Relaxed crystal structures

Hf2TcCo (Fm-3m), relaxed in r2SCAN:
{"group": "Fm-3m", "cell": {"a": 6.406}, "sites": [["Hf", "8c", 0.25, 0.25, 0.25], ["Tc", "4a", 0, 0, 0], ["Co", "4b", 0.5, 0.5, 0.5]]}
